Relaxed structures from a DFT study of interstitial H near the interface of pseudomorphic Al0.25Ga0.75N on GaN(0001)

They can include metastable forms and reference structures, such as a clean host or a free molecule. Learned potentials proposed many of the starting structures, and made any amorphous part.

A periodic cell (Al40Ga280HN320, net moment 1 μB), relaxed in HSE06:
641
Lattice="12.7344 11.0283 0 -12.7344 11.0283 0 0 0 25.7721" pbc="T T T"
N -0.001 1.84 0.712
N -4.779 4.594 0.712
N -1.591 4.594 0.712
N 1.589 4.594 0.712
N 4.776 4.594 0.712
N -6.368 7.352 0.668
N -3.185 7.355 0.712
N -0.001 7.352 0.668
N 3.182 7.355 0.712
N 6.366 7.352 0.668
N -11.142 10.108 0.712
N -7.962 10.108 0.712
N -4.775 10.108 0.712
N -1.595 10.108 0.712
N 1.592 10.108 0.712
N 4.772 10.108 0.712
N 7.96 10.108 0.712
N 11.139 10.108 0.712
N -9.552 12.866 0.667
N -6.368 12.869 0.712
N -3.185 12.866 0.668
N -0.001 12.869 0.712
N 3.182 12.866 0.668
N 6.366 12.869 0.712
N 9.55 12.866 0.668
N -4.778 15.622 0.712
N -1.591 15.622 0.712
N 1.589 15.622 0.712
N 4.776 15.622 0.712
N -3.185 18.383 0.712
N -0.001 18.38 0.668
N 3.182 18.383 0.712
Ga -3.185 3.671 1.335
Ga -0.001 3.676 1.348
Ga 3.182 3.671 1.335
Ga -4.781 6.436 1.335
Ga -1.588 6.436 1.335
Ga 1.586 6.436 1.335
Ga 4.779 6.436 1.335
Ga -9.552 9.19 1.348
Ga -6.368 9.185 1.335
Ga -3.185 9.19 1.349
Ga -0.001 9.185 1.335
Ga 3.182 9.191 1.349
Ga 6.366 9.185 1.335
Ga 9.55 9.19 1.348
Ga -11.139 11.95 1.335
Ga -7.965 11.95 1.335
Ga -4.772 11.95 1.335
Ga -1.598 11.95 1.336
Ga 1.595 11.95 1.336
Ga 4.769 11.95 1.336
Ga 7.962 11.95 1.335
Ga 11.137 11.95 1.335
Ga -6.368 14.705 1.348
Ga -3.185 14.699 1.335
Ga -0.001 14.704 1.349
Ga 3.182 14.699 1.335
Ga 6.366 14.704 1.348
Ga -4.781 17.464 1.335
Ga -1.588 17.464 1.335
Ga 1.586 17.464 1.335
Ga 4.779 17.464 1.335
Ga -0.001 20.213 1.335
N -3.185 3.674 3.293
N -0.001 3.676 3.3
N 3.182 3.674 3.292
N -4.779 6.435 3.293
N -1.591 6.435 3.293
N 1.589 6.435 3.292
N 4.776 6.435 3.293
N -9.552 9.19 3.301
N -6.368 9.188 3.293
N -3.185 9.191 3.301
N -0.001 9.189 3.293
N 3.182 9.191 3.301
N 6.366 9.188 3.293
N 9.549 9.19 3.301
N -11.142 11.948 3.292
N -7.962 11.948 3.292
N -4.775 11.948 3.293
N -1.595 11.949 3.293
N 1.592 11.949 3.293
N 4.772 11.949 3.293
N 7.959 11.949 3.293
N 11.139 11.948 3.292
N -6.368 14.705 3.301
N -3.185 14.702 3.293
N -0.001 14.704 3.301
N 3.182 14.702 3.293
N 6.366 14.704 3.301
N -4.778 17.463 3.293
N -1.591 17.462 3.293
N 1.589 17.462 3.293
N 4.776 17.462 3.293
N -0.001 20.216 3.293
Ga -0.001 1.837 3.929
Ga -4.776 4.596 3.93
Ga -1.594 4.596 3.929
Ga 1.591 4.596 3.929
Ga 4.773 4.596 3.929
Ga -6.368 7.352 3.933
Ga -3.185 7.351 3.93
Ga -0.001 7.353 3.933
Ga 3.182 7.352 3.929
Ga 6.366 7.353 3.933
Ga -11.145 10.11 3.929
Ga -7.959 10.11 3.929
Ga -4.778 10.11 3.93
Ga -1.592 10.11 3.93
Ga 1.59 10.11 3.93
Ga 4.775 10.11 3.93
Ga 7.957 10.11 3.93
Ga 11.142 10.11 3.929
Ga -9.552 12.866 3.932
Ga -6.368 12.865 3.929
Ga -3.185 12.866 3.933
Ga -0.001 12.865 3.93
Ga 3.182 12.866 3.933
Ga 6.366 12.865 3.93
Ga 9.549 12.866 3.933
Ga -4.776 15.624 3.93
Ga -1.594 15.624 3.93
Ga 1.591 15.624 3.93
Ga 4.773 15.624 3.93
Ga -3.185 18.38 3.93
Ga -0.001 18.38 3.933
Ga 3.182 18.379 3.93
N -0.002 1.838 5.886
N -4.777 4.596 5.886
N -1.594 4.596 5.886
N 1.591 4.596 5.886
N 4.774 4.596 5.886
N -6.369 7.353 5.889
N -3.185 7.352 5.886
N -0.001 7.353 5.888
N 3.182 7.352 5.886
N 6.366 7.353 5.888
N -11.144 10.109 5.886
N -7.96 10.11 5.886
N -4.777 10.11 5.887
N -1.593 10.11 5.887
N 1.59 10.11 5.887
N 4.774 10.11 5.887
N 7.957 10.11 5.887
N 11.141 10.109 5.886
N -9.552 12.866 5.887
N -6.368 12.866 5.886
N -3.185 12.866 5.889
N -0.001 12.866 5.887
N 3.182 12.866 5.889
N 6.366 12.866 5.887
N 9.549 12.866 5.888
N -4.776 15.624 5.886
N -1.593 15.623 5.887
N 1.591 15.623 5.887
N 4.774 15.624 5.887
N -3.185 18.38 5.887
N -0.001 18.38 5.888
N 3.182 18.38 5.886
Ga -3.185 3.677 6.522
Ga -0.002 3.677 6.521
Ga 3.183 3.677 6.521
Ga -4.776 6.433 6.523
Ga -1.594 6.434 6.522
Ga 1.591 6.434 6.522
Ga 4.774 6.434 6.521
Ga -9.552 9.19 6.521
Ga -6.369 9.191 6.523
Ga -3.185 9.191 6.523
Ga -0.001 9.191 6.523
Ga 3.182 9.191 6.523
Ga 6.366 9.191 6.523
Ga 9.55 9.19 6.523
Ga -11.144 11.947 6.521
Ga -7.96 11.947 6.522
Ga -4.777 11.947 6.523
Ga -1.593 11.947 6.523
Ga 1.59 11.947 6.523
Ga 4.774 11.947 6.523
Ga 7.957 11.947 6.523
Ga 11.141 11.947 6.522
Ga -6.368 14.704 6.521
Ga -3.185 14.705 6.523
Ga -0.001 14.704 6.523
Ga 3.182 14.705 6.523
Ga 6.366 14.705 6.523
Ga -4.776 17.461 6.523
Ga -1.593 17.461 6.523
Ga 1.591 17.461 6.523
Ga 4.774 17.461 6.523
Ga -0.002 20.219 6.521
N -3.186 3.676 8.477
N -0.002 3.677 8.478
N 3.183 3.678 8.476
N -4.777 6.434 8.479
N -1.594 6.435 8.477
N 1.591 6.435 8.477
N 4.774 6.435 8.477
N -9.551 9.19 8.479
N -6.369 9.191 8.479
N -3.185 9.191 8.481
N -0.002 9.191 8.479
N 3.182 9.191 8.481
N 6.366 9.191 8.479
N 9.55 9.19 8.481
N -11.144 11.946 8.476
N -7.96 11.947 8.477
N -4.778 11.948 8.479
N -1.593 11.947 8.479
N 1.59 11.947 8.479
N 4.774 11.947 8.479
N 7.958 11.948 8.479
N 11.141 11.947 8.477
N -6.367 14.704 8.479
N -3.185 14.705 8.479
N -0.001 14.704 8.481
N 3.182 14.705 8.479
N 6.366 14.704 8.481
N -4.776 17.462 8.479
N -1.594 17.461 8.479
N 1.591 17.461 8.479
N 4.774 17.461 8.479
N -0.002 20.218 8.477
Ga -0.002 1.837 9.111
Ga -4.776 4.596 9.115
Ga -1.596 4.597 9.112
Ga 1.592 4.597 9.111
Ga 4.775 4.598 9.111
Ga -6.369 7.353 9.114
Ga -3.185 7.351 9.116
Ga -0.001 7.352 9.113
Ga 3.182 7.351 9.115
Ga 6.366 7.353 9.113
Ga -11.145 10.108 9.111
Ga -7.96 10.111 9.116
Ga -4.778 10.11 9.116
Ga -1.592 10.11 9.116
Ga 1.589 10.11 9.116
Ga 4.775 10.11 9.116
Ga 7.957 10.11 9.116
Ga 11.143 10.11 9.115
Ga -9.552 12.866 9.109
Ga -6.369 12.865 9.116
Ga -3.185 12.866 9.114
Ga -0.001 12.865 9.116
Ga 3.182 12.866 9.114
Ga 6.366 12.865 9.116
Ga 9.55 12.867 9.113
Ga -4.775 15.624 9.115
Ga -1.594 15.624 9.116
Ga 1.592 15.624 9.116
Ga 4.773 15.624 9.116
Ga -3.185 18.379 9.116
Ga -0.001 18.38 9.113
Ga 3.182 18.379 9.115
N -0.002 1.835 11.067
N -4.775 4.597 11.072
N -1.6 4.599 11.067
N 1.593 4.598 11.067
N 4.777 4.6 11.066
N 3.182 7.35 11.073
N -6.369 7.353 11.068
N -3.186 7.351 11.073
N -0.001 7.352 11.068
N 6.367 7.354 11.067
N -11.147 10.105 11.066
N -7.959 10.112 11.074
N -4.78 10.111 11.073
N -1.591 10.111 11.073
N 1.588 10.111 11.073
N 4.777 10.111 11.073
N 7.956 10.111 11.073
N 11.144 10.111 11.072
N -9.553 12.867 11.061
N -6.37 12.864 11.074
N -3.186 12.866 11.068
N -0.002 12.863 11.073
N 3.182 12.866 11.068
N 6.366 12.864 11.073
N 9.55 12.867 11.067
N -4.773 15.625 11.072
N -1.595 15.624 11.073
N 1.593 15.624 11.073
N 4.772 15.624 11.073
N -3.184 18.378 11.073
N -0.002 18.379 11.067
N 3.182 18.377 11.072
Ga -3.186 3.675 11.71
Ga -0.005 3.678 11.688
Ga 3.187 3.677 11.697
Ga -4.779 6.435 11.711
Ga -1.592 6.436 11.71
Ga 1.589 6.434 11.71
Ga 4.777 6.436 11.709
Ga -9.552 9.189 11.698
Ga -6.37 9.189 11.712
Ga -3.186 9.191 11.7
Ga -0.002 9.188 11.711
Ga 3.182 9.191 11.7
Ga 6.367 9.189 11.711
Ga 9.55 9.191 11.699
Ga -11.142 11.943 11.697
Ga -4.776 11.949 11.712
Ga -1.596 11.949 11.711
Ga 1.592 11.948 11.711
Ga 4.772 11.949 11.711
Ga 7.96 11.949 11.711
Ga 11.14 11.949 11.71
Ga -7.966 11.95 11.713
Ga -6.367 14.705 11.698
Ga -3.185 14.702 11.711
Ga -0.001 14.704 11.7
Ga 3.182 14.702 11.711
Ga 6.366 14.704 11.699
Ga -4.778 17.463 11.711
Ga -1.591 17.462 11.711
Ga 1.588 17.462 11.711
Ga 4.776 17.462 11.711
Ga -0.001 20.214 11.709
N -0.018 3.686 13.63
N 3.204 3.656 13.649
N -9.55 9.185 13.648
N -3.186 9.192 13.648
N 3.183 9.191 13.648
N 9.55 9.191 13.648
N -11.115 11.939 13.649
N -6.363 14.706 13.648
N -0.001 14.704 13.648
N 6.365 14.704 13.648
N -3.189 3.642 13.671
N -4.808 6.452 13.672
N -1.565 6.455 13.671
N 1.56 6.451 13.672
N 4.807 6.456 13.671
N -6.371 9.157 13.673
N -0.002 9.156 13.672
N 6.367 9.158 13.672
N -7.998 11.969 13.675
N -4.749 11.966 13.673
N -1.624 11.965 13.672
N 1.62 11.964 13.672
N 4.744 11.965 13.672
N 7.988 11.965 13.672
N 11.112 11.965 13.672
N -3.183 14.669 13.672
N 3.182 14.669 13.672
N -4.806 17.48 13.672
N -1.564 17.477 13.671
N 1.56 17.477 13.672
N 4.805 17.477 13.672
N -0.004 20.178 13.671
Ga 0.004 1.843 14.282
Ga -4.78 4.595 14.288
Ga -1.597 4.598 14.285
Ga 1.59 4.588 14.282
Ga 4.784 4.6 14.284
Al -6.369 7.353 14.274
Ga -3.186 7.356 14.288
Al -0.001 7.352 14.274
Ga 3.183 7.354 14.288
Al 6.368 7.355 14.274
Ga -11.143 10.098 14.284
Ga -7.965 10.112 14.288
Ga -4.777 10.11 14.289
Ga -1.595 10.109 14.288
Ga 1.592 10.108 14.289
Ga 4.773 10.109 14.288
Ga 7.961 10.109 14.289
Ga 11.14 10.108 14.288
Al -9.569 12.876 14.274
Ga -6.373 12.869 14.288
Al -3.186 12.866 14.274
Ga -0.001 12.868 14.288
Al 3.182 12.866 14.274
Ga 6.366 12.868 14.288
Al 9.55 12.867 14.274
Ga -4.775 15.623 14.288
Ga -1.591 15.621 14.289
Ga 1.589 15.622 14.288
Ga 4.775 15.622 14.288
Ga -3.184 18.382 14.288
Al -0.002 18.377 14.274
Ga 3.183 18.379 14.288
H 1.628 2.736 15.174
N -4.807 4.577 16.245
N -1.563 4.578 16.244
N 4.807 4.579 16.244
N -6.368 7.35 16.17
N -3.185 7.388 16.245
N -0.003 7.357 16.17
N 3.185 7.392 16.246
N 6.367 7.353 16.17
N -11.114 10.089 16.244
N -7.988 10.087 16.247
N -4.746 10.092 16.246
N -1.624 10.094 16.245
N 1.621 10.093 16.246
N 4.745 10.094 16.245
N 7.988 10.092 16.246
N 11.109 10.087 16.246
N -9.536 12.857 16.19
N -6.364 12.901 16.247
N -3.183 12.867 16.17
N -0.001 12.902 16.245
N 3.182 12.867 16.17
N 6.365 12.902 16.245
N 9.545 12.865 16.17
N -4.806 15.606 16.245
N -1.562 15.605 16.245
N 1.561 15.606 16.245
N 4.804 15.605 16.245
N -3.185 18.413 16.245
N -0.001 18.379 16.17
N 3.183 18.414 16.245
N -0.017 1.862 16.262
N 1.562 4.596 16.262
Ga -3.185 3.667 16.848
Ga -4.783 6.437 16.848
Ga -1.585 6.438 16.849
Ga 4.782 6.44 16.849
Al -9.551 9.188 16.845
Ga -6.366 9.179 16.849
Al -3.185 9.191 16.845
Ga -0.003 9.186 16.849
Al 3.184 9.194 16.845
Ga 6.366 9.183 16.849
Al 9.548 9.187 16.845
Ga -4.766 11.951 16.849
Ga -1.599 11.952 16.849
Ga 1.598 11.952 16.849
Ga 4.767 11.953 16.849
Ga 7.962 11.951 16.849
Al -6.367 14.704 16.845
Ga -3.184 14.696 16.849
Al -0.001 14.704 16.845
Ga 3.182 14.696 16.849
Al 6.366 14.704 16.845
Ga -4.784 17.465 16.849
Ga -1.586 17.465 16.849
Ga 1.583 17.465 16.849
Ga 4.782 17.465 16.849
Ga -0.002 20.208 16.849
Al -0.005 3.678 16.85
Ga 3.19 3.674 16.859
Ga 1.584 6.454 16.855
Ga -11.138 11.942 16.859
Ga -7.95 11.941 16.858
Ga 11.12 11.943 16.855
N -0.002 3.676 18.741
N -9.551 9.19 18.738
N -3.185 9.19 18.737
N 3.183 9.192 18.738
N 9.549 9.189 18.738
N -6.368 14.704 18.738
N -0.001 14.704 18.737
N 6.366 14.704 18.737
N -3.185 3.638 18.806
N 3.184 3.64 18.812
N -4.808 6.452 18.806
N -1.56 6.452 18.806
N 1.559 6.457 18.812
N 4.807 6.453 18.806
N -6.368 9.152 18.806
N -0.001 9.154 18.806
N 6.366 9.153 18.806
N -11.111 11.964 18.812
N -7.988 11.963 18.813
N -4.743 11.966 18.807
N -1.625 11.967 18.806
N 1.623 11.966 18.806
N 4.742 11.967 18.806
N 7.989 11.966 18.807
N 11.105 11.963 18.811
N -3.184 14.667 18.806
N 3.182 14.667 18.806
N -4.809 17.48 18.806
N -1.561 17.48 18.806
N 1.558 17.48 18.806
N 4.807 17.48 18.806
N -0.001 20.181 18.806
Ga -0.003 1.845 19.411
Ga -4.783 4.591 19.41
Ga -1.587 4.592 19.412
Ga 1.584 4.594 19.411
Ga 4.783 4.593 19.413
Al -6.368 7.351 19.409
Ga -3.185 7.36 19.41
Al -0.002 7.354 19.411
Ga 3.184 7.362 19.413
Al 6.366 7.353 19.409
Ga -11.137 10.103 19.413
Ga -7.966 10.102 19.413
Ga -4.769 10.105 19.41
Ga -1.6 10.106 19.41
Ga 1.598 10.106 19.41
Ga 4.768 10.106 19.41
Ga 7.964 10.105 19.41
Ga 11.134 10.103 19.413
Al -9.55 12.865 19.411
Ga -6.365 12.875 19.413
Al -3.184 12.867 19.409
Ga -0.001 12.874 19.41
Al 3.182 12.867 19.409
Ga 6.365 12.874 19.41
Al 9.548 12.866 19.411
Ga -4.783 15.619 19.41
Ga -1.586 15.619 19.41
Ga 1.584 15.619 19.41
Ga 4.781 15.619 19.41
Ga -3.185 18.387 19.41
Al -0.001 18.38 19.409
Ga 3.183 18.387 19.41
N -6.368 7.352 21.299
N -0.002 7.353 21.3
N 6.366 7.352 21.299
N -9.551 12.866 21.3
N -3.184 12.866 21.299
N 3.182 12.866 21.299
N 9.549 12.867 21.3
N -0.001 18.38 21.299
N -0.002 1.875 21.369
N -4.809 4.577 21.368
N -1.561 4.577 21.369
N 1.558 4.577 21.369
N 4.807 4.577 21.37
N -3.185 7.39 21.368
N 3.183 7.39 21.37
N -11.111 10.09 21.37
N -7.992 10.09 21.37
N -4.744 10.091 21.369
N -1.625 10.091 21.368
N 1.623 10.091 21.369
N 4.742 10.091 21.368
N 7.99 10.091 21.369
N 11.109 10.09 21.37
N -6.367 12.904 21.37
N -0.001 12.904 21.368
N 6.366 12.904 21.368
N -4.809 15.605 21.369
N -1.56 15.605 21.368
N 1.558 15.605 21.368
N 4.807 15.605 21.368
N -3.185 18.418 21.368
N 3.183 18.417 21.368
Ga -3.185 3.668 21.973
Al -0.001 3.676 21.973
Ga 3.183 3.668 21.972
Ga -4.784 6.438 21.972
Ga -1.586 6.438 21.973
Ga 1.583 6.438 21.972
Ga 4.782 6.438 21.973
Al -9.552 9.189 21.974
Ga -6.368 9.181 21.973
Al -3.185 9.19 21.973
Ga -0.001 9.182 21.972
Al 3.183 9.191 21.974
Ga 6.366 9.182 21.972
Al 9.549 9.19 21.974
Ga -11.136 11.951 21.972
Ga -7.967 11.951 21.973
Ga -4.768 11.951 21.973
Ga -1.6 11.952 21.972
Ga 1.598 11.952 21.972
Ga 4.767 11.952 21.972
Ga 7.965 11.952 21.972
Ga 11.133 11.951 21.972
Al -6.368 14.705 21.974
Ga -3.184 14.696 21.972
Al -0.001 14.704 21.973
Ga 3.182 14.696 21.971
Al 6.366 14.704 21.973
Ga -4.784 17.466 21.972
Ga -1.585 17.466 21.971
Ga 1.583 17.465 21.971
Ga 4.782 17.466 21.971
Ga -0.001 20.209 21.973
N -3.185 3.637 23.929
N 3.183 3.637 23.929
N -0.001 3.676 23.866
N -4.811 6.453 23.928
N -1.559 6.453 23.929
N 1.556 6.453 23.929
N 4.809 6.453 23.929
N -9.552 9.19 23.867
N -6.368 9.15 23.929
N -3.185 9.19 23.866
N -0.001 9.151 23.929
N 3.182 9.191 23.867
N 6.366 9.151 23.928
N 9.549 9.19 23.867
N -11.109 11.967 23.929
N -7.994 11.967 23.929
N -4.742 11.967 23.929
N -1.627 11.967 23.928
N 1.625 11.967 23.928
N 4.74 11.967 23.928
N 7.992 11.967 23.929
N 11.107 11.967 23.929
N -6.368 14.705 23.867
N -3.185 14.665 23.928
N -0.001 14.704 23.866
N 3.182 14.665 23.928
N 6.366 14.705 23.866
N -4.811 17.481 23.929
N -1.559 17.481 23.928
N 1.556 17.481 23.928
N 4.809 17.481 23.928
N -0.001 20.179 23.929
Ga -0.001 1.843 24.531
Ga -4.781 4.593 24.531
Ga -1.589 4.593 24.531
Ga 1.586 4.593 24.531
Ga 4.779 4.593 24.531
Al -6.368 7.352 24.54
Ga -3.185 7.357 24.531
Al -0.001 7.353 24.54
Ga 3.182 7.358 24.531
Al 6.366 7.352 24.54
Ga -11.139 10.107 24.531
Ga -7.964 10.107 24.531
Ga -4.772 10.107 24.531
Ga -1.597 10.107 24.531
Ga 1.595 10.107 24.531
Ga 4.77 10.107 24.531
Ga 7.962 10.107 24.531
Ga 11.137 10.107 24.531
Al -9.552 12.866 24.54
Ga -6.368 12.871 24.531
Al -3.184 12.866 24.54
Ga -0.001 12.872 24.531
Al 3.182 12.867 24.54
Ga 6.366 12.872 24.531
Al 9.549 12.866 24.54
Ga -4.781 15.621 24.531
Ga -1.588 15.621 24.53
Ga 1.586 15.621 24.53
Ga 4.779 15.621 24.53
Ga -3.185 18.385 24.531
Al -0.001 18.38 24.54
Ga 3.183 18.385 24.531
